Relaxed crystal structures

TlCu2ICl2 (P21/m), relaxed in r2SCAN+rVV10:
{"group": "P2_1/m", "cell": {"a": 7.341, "b": 5.221, "c": 8.186, "beta": 110.47}, "sites": [["Tl", "2e", 0.1705, 0.25, 0.3577], ["Cu", "4f", 0.3916, 0.5016, 0.8409], ["I", "2e", 0.7238, 0.25, 0.9263], ["Cl", "2e", 0.1106, 0.25, 0.7106], ["Cl", "2e", 0.6182, 0.25, 0.4016]]}

TlI (Cmcm), relaxed in r2SCAN+rVV10:
{"group": "Cmcm", "cell": {"a": 4.598, "b": 12.844, "c": 5.175}, "sites": [["Tl", "4c", 0, 0.3959, 0.25], ["I", "4c", 0, 0.1375, 0.25]]}

CuI (P63mc), relaxed in r2SCAN+rVV10:
{"group": "P6_3mc", "cell": {"a": 4.213, "c": 6.956}, "sites": [["Cu", "2b", "1/3", "2/3", 0], ["I", "2b", "1/3", "2/3", 0.3717]]}

CuI (P42/mnm), relaxed in r2SCAN+rVV10:
{"group": "P4_2/mnm", "cell": {"a": 7.052, "c": 4.366}, "sites": [["Cu", "4g", 0.371, 0.629, 0], ["I", "4f", 0.2719, 0.2719, 0]]}

CuI (Pbam), relaxed in r2SCAN+rVV10:
{"group": "Pbam", "cell": {"a": 14.29, "b": 7.05, "c": 4.158}, "sites": [["Cu", "4g", 0.1009, 0.8847, 0], ["Cu", "4h", 0.153, 0.0776, 0.5], ["I", "4g", 0.0775, 0.2502, 0], ["I", "4h", 0.1707, 0.7083, 0.5]]}

TlI (Fm-3m), relaxed in r2SCAN:
{"group": "Fm-3m", "cell": {"a": 7.051}, "sites": [["Tl", "4a", 0, 0, 0], ["I", "4b", 0.5, 0.5, 0.5]]}

TlCu27I28 (P3), relaxed in r2SCAN+rVV10:
{"group": "P3", "cell": {"a": 11.24, "c": 14.036}, "sites": [["Tl", "1a", 0, 0, 0.99], ["Cu", "1a", 0, 0, 0.4923], ["I", "1a", 0, 0, 0.2162], ["I", "1a", 0, 0, 0.6793], ["Cu", "3d", 0.295, 0.8618, -0.0086], ["Cu", "3d", 0.6989, 0.1389, -0.0071], ["Cu", "3d", 0.2915, 0.858, 0.4893], ["Cu", "3d", 0.7109, 0.1449, 0.4886], ["I", "3d", 0.2852, 0.8578, 0.1757], ["I", "3d", 0.7121, 0.1404, 0.1764], ["I", "3d", 0.2934, 0.8596, 0.6735], ["I", "3d", 0.7128, 0.1456, 0.6729], ["Cu", "3d", 0.1978, 0.248, 0.2485], ["Cu", "3d", 0.194, 0.2446, 0.7281], ["I", "3d", 0.1933, 0.2426, 0.434], ["I", "3d", 0.2297, 0.2885, 0.9097], ["Cu", "3d", 0.6213, 0.525, 0.2384], ["Cu", "3d", 0.6204, 0.523, 0.7409], ["I", "3d", 0.6212, 0.5251, 0.4232], ["I", "3d", 0.6345, 0.5327, 0.9256], ["Cu", "1b", "1/3", "2/3", 0.2369], ["Cu", "1b", "1/3", "2/3", 0.7432], ["I", "1b", "1/3", "2/3", 0.4223], ["I", "1b", "1/3", "2/3", 0.9278]]}

CuI (P-43m), relaxed in r2SCAN+rVV10:
{"group": "P-43m", "cell": {"a": 5.915}, "sites": [["Cu", "1a", 0, 0, 0], ["Cu", "3d", 0.5, 0, 0], ["I", "4e", 0.2623, 0.2623, 0.2623]]}

CuI (R3m), relaxed in r2SCAN:
{"group": "R3m", "cell": {"a": 8.542, "c": 10.302}, "sites": [["Cu", "3a", 0, 0, 0], ["Cu", "9b", 0.1574, 0.8426, 0.8819], ["I", "3a", 0, 0, 0.2741], ["I", "9b", 0.1562, 0.8438, 0.6217]]}

CuI (F-43m), relaxed in r2SCAN:
{"group": "F-43m", "cell": {"a": 11.999}, "sites": [["Cu", "4a", 0, 0, 0], ["Cu", "24f", 0.2428, 0, 0], ["Cu", "4d", 0.75, 0.75, 0.75], ["I", "16e", 0.1302, 0.1302, 0.1302], ["I", "16e", 0.6246, 0.6246, 0.6246]]}

CuI (F-43m), relaxed in r2SCAN+rVV10:
{"group": "F-43m", "cell": {"a": 11.889}, "sites": [["Cu", "4a", 0, 0, 0], ["Cu", "24f", 0.2416, 0, 0], ["Cu", "4d", 0.75, 0.75, 0.75], ["I", "16e", 0.1319, 0.1319, 0.1319], ["I", "16e", 0.6245, 0.6245, 0.6245]]}
